Relaxed point defects in Sc4C3 (I-43d)

Each is one defect in a periodic cell, named by the atoms that it adds and removes. Nearby atoms may have rearranged, and its site needn't be the most stable one. Unless it was free, the lattice is the bulk crystal's, which may come from another functional.

One interstitial Zn atom (C30Sc40Zn, net moment 2 μB), relaxed in r2SCAN with the lattice free:
71
Lattice="7.2901 7.2978 -0.0603 0.0001 -7.2358 -7.2423 -25.4377 -3.7597 3.759" pbc="T T T"
Sc -0.861 -4.529 -6.329
C 0.006 -1.823 -6.224
Sc 2.215 -2.09 -5.805
Sc -2.134 -1.503 -5.809
C -2.776 -3.688 -5.454
C 2.741 0.064 -5.439
Sc -9.362 -5.781 -5.075
Sc -5.121 -5.047 -5.071
Sc 4.914 1.255 -4.875
C -7.248 -5.454 -4.462
Sc -14.202 -7.597 -3.958
Sc 0.381 -0.323 -3.999
Sc -14.847 -3.316 -3.885
Sc -7.58 -3.306 -3.877
Sc -0.272 -3.192 -3.901
C -5.392 -2.867 -3.692
C -12.682 -2.792 -3.556
C -1.754 -0.967 -3.635
C -16.314 -8.268 -3.529
Sc -3.805 -0.211 -3.4
Sc -3.204 -3.344 -3.326
Sc -18.469 -7.688 -3.167
Sc -17.689 -3.43 -3.213
Sc -10.507 -3.325 -3.215
C 3.687 1.828 -2.722
C -18.116 -5.555 -2.609
C -10.853 -5.461 -2.581
Sc 1.536 2.173 -2.182
Sc -20.283 -5.225 -2.105
Sc -13.045 -5.135 -2.092
Sc -1.391 1.448 -2.102
Sc -15.952 -5.882 -2.037
Sc -5.406 -1.799 -1.805
C 0.932 -0.002 -1.836
C -6.485 0.085 -1.828
C -20.891 -7.357 -1.704
C -15.436 -3.708 -1.729
C -8.289 -3.712 -1.723
Sc -13.038 -2.194 -1.416
Sc -8.673 -1.507 -1.433
Sc -1.454 -1.482 -1.444
Sc -16.005 -1.541 -1.344
C -10.873 -1.839 -0.873
C 3.755 5.493 -0.774
C -18.183 -1.884 -0.694
Zn 0.538 4.058 -0.459
Sc -3.303 3.317 -0.424
Sc -17.824 -4.048 -0.253
Sc -11.197 0.31 -0.306
Sc -3.886 0.397 -0.262
C -9.038 0.85 0.05
C 1.818 2.513 0.045
C -5.428 2.725 0.002
C -23.576 -6.418 0.131
C -19.982 -4.629 0.087
C -1.751 0.793 0.085
Sc -14.136 0.289 0.386
Sc -6.891 0.279 0.373
Sc -7.569 3.27 0.355
Sc -22.187 -4.138 0.524
C -14.522 -1.864 0.97
Sc -5.077 5.085 1.465
Sc -19.576 -2.234 1.614
Sc -16.682 -1.574 1.564
C -11.803 -0.033 1.835
C -19.011 -0.084 1.925
C -9.979 3.578 1.863
Sc -16.664 1.386 2.234
Sc -12.346 2.138 2.175
C -14.504 1.767 2.729
Sc -21.484 -0.458 3.401
